Relaxed point defects in HgBe7Te8 (P1)

Each is one defect in a periodic cell, named by the atoms that it adds and removes. Nearby atoms may have rearranged, and its site needn't be the most stable one. Unless it was free, the lattice is the bulk crystal's, which may come from another functional.

One interstitial H atom (Be21HHg3Te24, charge +1), loosely relaxed in r2SCAN:
49
Lattice="8.2358 6.959 0.0067 -5.8783 4.5741 7.8117 7.0669 -2.3871 7.822" pbc="T T T"
Be 2.385 3.178 0.98
Te 4.734 3.983 1.19
Be 4.713 6.308 1.943
Te 6.93 7.203 2.418
Be 5.861 2.626 2.955
Te 1.162 3.381 3.138
Be 8.185 5.743 3.904
Te 2.266 -0.408 4.059
Te 3.479 6.535 4.07
Be 2.326 1.955 4.807
Te -2.388 2.813 5.107
Te 4.642 2.847 5.107
Te 5.647 -0.81 5.804
Be 4.657 5.201 5.779
Be 11.616 5.174 5.757
Te -0.113 6.042 5.922
Te 6.916 6.051 5.936
Be 5.814 1.484 6.78
Be 7.009 8.34 6.78
Te 2.339 8.775 6.928
Te 1.168 1.905 6.975
Te 8.226 1.895 6.975
H 6.105 -1.581 7.242
Hg 1.217 4.529 7.799
Hg 8.244 4.532 7.805
Te -3.152 5.443 8.06
Te 3.815 5.387 8.08
Te 10.855 5.405 8.067
Hg 2.74 11.107 8.213
Be 2.4 0.769 8.772
Be 3.587 7.687 8.796
Te 4.735 1.602 9.003
Te 5.915 8.559 9.01
Be -2.281 3.928 9.794
Be 4.752 3.931 9.785
Te -0.061 4.794 10.244
Te 6.976 4.805 10.214
Be 5.875 0.26 10.753
Be 7.033 7.191 10.762
Te 2.341 7.948 10.957
Te 9.408 7.925 10.954
Be 1.239 3.313 11.667
Be 8.229 3.37 11.691
Te 3.503 4.146 11.904
Be 3.514 6.516 12.62
Be 10.613 6.51 12.594
Te 5.83 7.394 12.93
Be 4.701 2.785 13.564
Be 6.975 5.951 14.589

One interstitial H atom (Be21HHg3Te24, charge -1), loosely relaxed in r2SCAN:
49
Lattice="8.2358 6.959 0.0067 -5.8783 4.5741 7.8117 7.0669 -2.3871 7.822" pbc="T T T"
Te 4.798 4.034 1.302
Be 2.779 2.714 1.758
Be 4.709 6.372 2.036
Te 6.946 7.242 2.449
H 3.365 1.948 2.793
Be 5.963 2.67 3.016
Te 1.008 3.52 3.232
Be 8.206 5.794 3.928
Te 2.297 -0.437 4.092
Be 2.718 1.994 4.059
Te 3.447 6.586 4.153
Te -2.419 2.845 5.199
Te 4.724 2.894 5.157
Be 4.668 5.236 5.83
Be 11.69 5.211 5.85
Te 5.706 -0.868 5.953
Te -0.15 6.096 6.011
Te 6.935 6.065 5.981
Be 5.835 1.436 6.802
Be 7.052 8.344 6.854
Te 1.183 1.853 7.003
Te 8.211 1.853 6.997
Te 2.331 8.905 7.053
Hg 7.044 -2.352 7.841
Hg 1.181 4.427 7.808
Hg 8.242 4.424 7.811
Te -3.261 5.357 8.119
Te 3.77 5.431 8.108
Te 10.82 5.427 8.147
Be 2.325 0.801 8.849
Be 3.581 7.744 8.834
Te 4.688 1.631 9.049
Te 5.927 8.52 9.054
Be -2.306 3.865 9.798
Be 4.719 3.966 9.824
Te -0.074 4.83 10.236
Te 6.958 4.847 10.235
Be 5.784 0.28 10.822
Be 7.024 7.206 10.839
Te 2.402 7.99 11
Te 9.384 7.966 11.052
Be 1.144 3.394 11.738
Be 8.178 3.467 11.779
Te 3.465 4.173 11.942
Be 3.478 6.548 12.69
Be 10.566 6.559 12.717
Te 5.824 7.413 13.013
Be 4.66 2.84 13.642
Be 6.989 5.992 14.676

One interstitial H atom (Be21HHg3Te24, atomic moments summing to 0.6 μB), loosely relaxed in r2SCAN:
49
Lattice="8.2358 6.959 0.0067 -5.8783 4.5741 7.8117 7.0669 -2.3871 7.822" pbc="T T T"
Be 2.426 3.193 0.975
Te 4.752 4.024 1.199
Te 6.925 7.23 2.392
Be 5.872 2.64 2.946
Te 1.188 3.404 3.14
Be 7.845 5.663 3.918
Te 2.739 -0.247 4.106
Te 3.458 6.577 4.076
H 9.098 6.107 4.29
Be 2.429 2.045 4.818
Te -2.391 2.869 5.117
Te 4.711 2.905 5.15
Be 4.582 5.243 5.836
Be 11.863 5.225 5.815
Te -0.113 6.101 5.902
Te 5.875 -0.881 5.977
Te 6.788 6.108 5.988
Be 5.871 1.43 6.792
Be 6.997 8.391 6.774
Te 1.183 1.9 6.944
Te 8.267 1.955 6.994
Te 2.365 8.903 6.982
Hg 1.205 4.537 7.732
Hg 8.264 4.61 7.754
Hg -5.773 4.547 7.868
Te 10.875 5.46 8.047
Te 3.776 5.446 8.126
Te -3.188 5.451 8.072
Be 2.423 0.81 8.78
Be 3.573 7.774 8.802
Te 4.764 1.634 9.018
Te 5.925 8.596 9.013
Be -2.209 3.972 9.721
Be 4.754 3.972 9.794
Be 11.775 3.987 9.766
Te -0.001 4.835 10.168
Te 6.985 4.852 10.193
Be 5.88 0.264 10.78
Be 7.064 7.236 10.764
Te 2.331 7.957 10.965
Te 9.431 7.988 10.964
Be 1.207 3.405 11.698
Be 8.22 3.408 11.674
Te 3.515 4.193 11.914
Be 3.54 6.564 12.636
Be 10.594 6.553 12.63
Te 5.87 7.445 12.933
Be 4.697 2.843 13.595
Be 7.03 6.002 14.594
